Relaxed structures: Ge/Si on Si0.1875Ge0.8125(110)

Each layer is strained to the substrate's lattice, and an alloy is one quasirandom cell.

Bulk Si, strained in its (110) plane (Si4), relaxed in r2SCAN+rVV10:
{"group": "Imma", "cell": {"a": 3.789, "b": 3.966, "c": 5.609}, "sites": [["Si", "4e", 0, 0.25, 0.1226]]}

A superlattice of the two layers (Ge16Si16), relaxed in r2SCAN:
32
Lattice="3.9662 0 0 0 5.609 0 0 0 31.1932" pbc="T T T"
Ge 0 0.019 0.966
Ge 1.983 4.188 0.966
Ge 0 1.393 2.992
Ge 1.983 2.813 2.992
Ge 0 0.006 5.004
Ge 1.983 4.201 5.004
Ge 0 1.397 7.014
Ge 1.983 2.81 7.014
Ge 0 0.006 9.023
Ge 1.983 4.201 9.023
Ge 0 1.396 11.033
Ge 1.983 2.811 11.033
Ge 0 0.009 13.045
Ge 1.983 4.198 13.045
Ge 0 1.384 15.07
Ge 1.983 2.823 15.07
Si 1.983 4.236 17.018
Si 0 5.58 17.018
Si 0 1.42 18.888
Si 1.983 2.786 18.888
Si 1.983 4.221 20.776
Si 0 5.594 20.776
Si 0 1.416 22.668
Si 1.983 2.79 22.668
Si 1.983 4.221 24.561
Si 0 5.595 24.561
Si 0 1.417 26.454
Si 1.983 2.79 26.454
Si 1.983 4.225 28.342
Si 0 5.591 28.342
Si 0 1.431 30.212
Si 1.983 2.775 30.212
